Relaxed structures: PbGeO3/NaSbO3 on LaAlO3(001)

Each layer is strained to the substrate's lattice, and an alloy is one ordered cell. In a superlattice, the layers' middles were held while the interfaces relaxed.

A superlattice of the two layers (Ge13Na11O72Pb13Sb11), relaxed in r2SCAN:
120
Lattice="5.363 0 0 0 5.363 0 0 0 46.4834" pbc="T T T"
Ge 2.65 2.665 0.148
Sb 0.005 5.347 0.077
O 3.779 1.16 0.202
O 4.189 3.773 0.202
Na 5.35 2.528 1.888
O 2.297 2.77 1.946
Na 2.691 5.19 1.886
O 0.393 0.098 1.976
O 4.321 3.723 3.549
O 3.723 1.034 3.55
Sb 2.687 2.671 3.866
Sb 5.351 5.354 3.899
O 1.057 1.602 4.207
O 1.618 4.284 4.203
Na 2.642 0.208 5.787
O 3.14 2.551 5.796
Na 0.033 2.884 5.789
O 4.894 5.229 5.808
O 1.06 1.614 7.377
O 1.622 4.295 7.377
Sb 0 0 7.717
Sb 2.682 2.682 7.717
O 3.741 1.068 8.057
O 4.303 3.749 8.057
O 0.457 0.125 9.646
Na 5.33 2.472 9.646
O 2.224 2.807 9.646
Na 2.715 5.154 9.646
O 3.741 1.068 11.236
O 4.303 3.749 11.236
Sb 0 0 11.576
Sb 2.682 2.682 11.576
O 1.06 1.614 11.916
O 1.622 4.295 11.916
Na 2.648 0.209 13.505
O 3.139 2.556 13.505
Na 0.033 2.891 13.505
O 4.906 5.238 13.505
O 1.055 1.617 15.087
O 1.623 4.3 15.119
Sb 5.354 0.005 15.427
Sb 2.683 2.678 15.426
O 3.727 1.056 15.749
O 4.304 3.746 15.773
O 0.402 0.16 17.355
Na 5.343 2.509 17.376
O 2.261 2.747 17.354
Na 2.693 5.168 17.353
O 3.723 1.055 19.036
O 4.292 3.754 19.013
Sb 0.006 0.005 19.289
Sb 2.662 2.676 19.291
O 1.647 4.334 19.405
O 1.007 1.67 19.6
O 2.943 2.724 21.263
O 5.209 5.249 21.27
Pb 2.687 0.011 21.457
Na 5.347 2.72 21.506
O 1.326 1.365 23.097
O 1.349 4.022 23.128
Ge 5.362 0.001 23.196
Ge 2.698 2.685 23.194
O 4.026 1.34 23.255
O 4.015 4.038 23.297
O 0.061 0.016 25.133
Pb 0.004 2.68 25.115
O 2.629 2.67 25.135
Pb 2.697 5.36 25.159
O 4.024 4.025 27.041
Ge 0.011 0.001 27.068
O 1.344 1.342 27.103
O 4.026 1.341 27.052
Ge 2.679 2.68 27.067
O 1.345 4.024 27.091
Pb 2.685 0 29.005
Pb 0.001 2.682 28.999
O 2.698 2.686 29.005
O 5.35 5.36 29.006
Ge 0 0 30.938
O 1.34 1.342 30.938
O 4.021 1.34 30.938
Ge 2.682 2.682 30.938
O 1.342 4.023 30.938
O 4.023 4.021 30.938
O 0 0 32.881
Pb 2.681 0 32.881
Pb 0 2.681 32.881
O 2.682 2.682 32.881
Ge 0 0 34.824
O 1.34 1.342 34.824
O 4.021 1.34 34.824
Ge 2.682 2.682 34.824
O 1.342 4.023 34.824
O 4.023 4.021 34.824
O 0 0 36.767
Pb 2.682 0 36.767
Pb 0 2.682 36.767
O 2.681 2.681 36.767
Ge 0.005 0.004 38.69
O 1.34 1.349 38.684
O 4.022 1.346 38.71
Ge 2.679 2.685 38.699
O 1.345 4.029 38.684
O 4.023 4.026 38.711
O 0.035 0.013 40.612
Pb 0.001 2.681 40.621
O 2.648 2.695 40.641
Pb 2.685 5.361 40.621
Ge 5.355 0.008 42.524
O 4.052 1.364 42.51
O 4.011 4.064 42.509
O 1.34 1.338 42.606
Ge 2.694 2.69 42.592
O 1.324 4.036 42.606
Pb 2.669 0.02 44.468
O 5.252 0.013 44.528
Pb 0.001 2.695 44.465
O 2.789 2.693 44.48
O 1.184 1.548 46.334
O 1.561 4.165 46.339
